Relaxed structures: Cm ScAl3N4(010) [wurtzite (11-20)] on Fd-3m Si(111)

2 cells of ScAl3N4(010) on 9 of Si(111), with [001] along [10-1]; the film is strained by +3.0% and −1.3% in the plane and −0.4% along its normal. The learned potential PET-MAD placed the film on the substrate, for up to three pairs of terminations. DFT then relaxed up to 6 Å on each side of the interface, with the rest of the substrate held and the rest of the film rigid, and the same atoms of each slab alone.

The strained slab of Cm ScAl3N4(010) [wurtzite (11-20)] alone (72 Al, 96 N and 24 Sc atoms), relaxed in r2SCAN+rVV10:
192
Lattice="11.5209 0 0 -5.7604 9.9774 0 0 0 32" pbc="T T F"
Sc -2.944 7.428 7.036
Sc 2.817 7.428 7.036
N 0.965 3.051 7.109
N 6.726 3.051 7.109
N 2.663 0.428 7.41
N 8.423 0.428 7.41
N -3.022 5.504 7.42
N 2.739 5.504 7.42
N 0.889 7.9 7.388
N 6.649 7.9 7.388
Al 2.513 2.231 7.492
Al 8.274 2.231 7.492
Al 1.095 4.799 7.53
Al 6.856 4.799 7.53
Al -4.743 9.669 7.65
Al 1.018 9.669 7.65
Sc -0.178 2.457 8.684
Sc 5.583 2.457 8.684
N -1.884 7.966 8.709
N 3.876 7.966 8.709
N 3.566 2.928 8.848
N 9.326 2.928 8.848
Al -0.139 7.295 8.817
Al 5.622 7.295 8.817
Al -2.01 9.829 8.839
Al 3.75 9.829 8.839
N -0.16 0.374 8.899
N 5.6 0.374 8.899
Al -2.073 4.839 8.853
Al 3.688 4.839 8.853
N -0.157 5.336 8.856
N 5.603 5.336 8.856
Sc -3.04 7.408 10.322
Sc 2.72 7.408 10.322
N 2.691 0.331 10.45
N 8.452 0.331 10.45
Al 2.686 2.305 10.443
Al 8.446 2.305 10.443
N 0.932 2.954 10.357
N 6.692 2.954 10.357
Al 0.857 4.837 10.463
Al 6.618 4.837 10.463
N -3.03 5.327 10.463
N 2.731 5.327 10.463
N 0.678 7.864 10.458
N 6.438 7.864 10.458
Al -4.996 9.768 10.501
Al 0.764 9.768 10.501
N -0.183 0.331 12.046
N 5.577 0.331 12.046
Sc -0.172 2.414 11.983
Sc 5.588 2.414 11.983
N 3.553 2.867 12.023
N 9.314 2.867 12.023
Al -2.118 4.774 12.028
Al 3.642 4.774 12.028
N -0.197 5.311 12.021
N 5.564 5.311 12.021
Al -0.208 7.282 12.019
Al 5.552 7.282 12.019
N -1.964 7.928 11.985
N 3.797 7.928 11.985
Al -2.06 9.809 12.03
Al 3.7 9.809 12.03
N 2.677 0.337 13.607
N 8.437 0.337 13.607
Al 2.669 2.304 13.608
Al 8.43 2.304 13.608
N 0.922 2.954 13.608
N 6.682 2.954 13.608
Al 0.821 4.832 13.607
Al 6.582 4.832 13.607
N -3.052 5.29 13.607
N 2.708 5.29 13.607
Sc -3.059 7.372 13.608
Sc 2.701 7.372 13.608
N 0.674 7.846 13.607
N 6.435 7.846 13.607
Al -5.003 9.749 13.607
Al 0.757 9.749 13.607
N -0.172 0.301 15.201
N 5.588 0.301 15.201
Sc -0.179 2.384 15.202
Sc 5.582 2.384 15.202
N 3.554 2.857 15.201
N 9.315 2.857 15.201
Al -2.123 4.761 15.201
Al 3.637 4.761 15.201
N -0.204 5.325 15.2
N 5.557 5.325 15.2
Al -0.211 7.293 15.202
Al 5.549 7.293 15.202
N -1.958 7.943 15.202
N 3.802 7.943 15.202
Al -2.059 9.821 15.2
Al 3.701 9.821 15.2
N 2.677 0.337 16.794
N 8.437 0.337 16.794
Al 2.669 2.304 16.796
Al 8.43 2.304 16.796
N 0.922 2.954 16.796
N 6.682 2.954 16.796
Al 0.821 4.832 16.794
Al 6.582 4.832 16.794
N -3.052 5.29 16.795
N 2.708 5.29 16.795
Sc -3.059 7.372 16.796
Sc 2.701 7.372 16.796
N 0.674 7.846 16.795
N 6.435 7.846 16.795
Al -5.003 9.749 16.794
Al 0.757 9.749 16.794
N -0.172 0.301 18.389
N 5.588 0.301 18.389
Sc -0.179 2.384 18.39
Sc 5.582 2.384 18.39
N 3.554 2.857 18.389
N 9.315 2.857 18.389
Al -2.123 4.761 18.388
Al 3.637 4.761 18.388
N -0.204 5.325 18.388
N 5.557 5.325 18.388
Al -0.211 7.293 18.39
Al 5.549 7.293 18.39
N -1.958 7.943 18.389
N 3.802 7.943 18.389
Al -2.059 9.821 18.388
Al 3.701 9.821 18.388
N 2.677 0.337 19.982
N 8.437 0.337 19.982
Al 2.669 2.304 19.983
Al 8.43 2.304 19.983
N 0.922 2.954 19.983
N 6.682 2.954 19.983
Al 0.821 4.832 19.982
Al 6.582 4.832 19.982
N -3.052 5.29 19.982
N 2.708 5.29 19.982
Sc -3.059 7.372 19.983
Sc 2.701 7.372 19.983
N 0.674 7.846 19.983
N 6.435 7.846 19.983
Al -5.003 9.749 19.982
Al 0.757 9.749 19.982
N -0.159 0.32 21.542
N 5.601 0.32 21.542
Al -2.109 4.77 21.516
Al 3.651 4.77 21.516
Al -2.042 9.82 21.533
Al 3.719 9.82 21.533
Sc -0.155 2.399 21.633
Sc 5.606 2.399 21.633
N 3.564 2.863 21.555
N 9.325 2.863 21.555
N -0.191 5.324 21.556
N 5.57 5.324 21.556
Al -0.207 7.301 21.556
Al 5.554 7.301 21.556
N -1.966 7.938 21.623
N 3.794 7.938 21.623
N -3.055 5.343 23.108
N 2.706 5.343 23.108
N 2.713 0.339 23.151
N 8.473 0.339 23.151
Al 2.731 2.304 23.189
Al 8.492 2.304 23.189
Al 0.853 4.832 23.157
Al 6.614 4.832 23.157
N 0.67 7.906 23.157
N 6.43 7.906 23.157
Al -4.966 9.823 23.162
Al 0.795 9.823 23.162
N 0.971 2.963 23.276
N 6.731 2.963 23.276
Sc -3.065 7.433 23.299
Sc 2.695 7.433 23.299
Al -1.891 4.672 24.371
Al 3.869 4.672 24.371
Al -0.389 7.205 24.497
Al 5.372 7.205 24.497
Al -1.794 9.775 24.475
Al 3.967 9.775 24.475
N -0.152 0.504 24.601
N 5.609 0.504 24.601
N 3.725 2.906 24.646
N 9.486 2.906 24.646
N -0.236 5.397 24.592
N 5.524 5.397 24.592
N -1.935 8.025 24.872
N 3.826 8.025 24.872
Sc -0.098 2.445 24.954
Sc 5.663 2.445 24.954
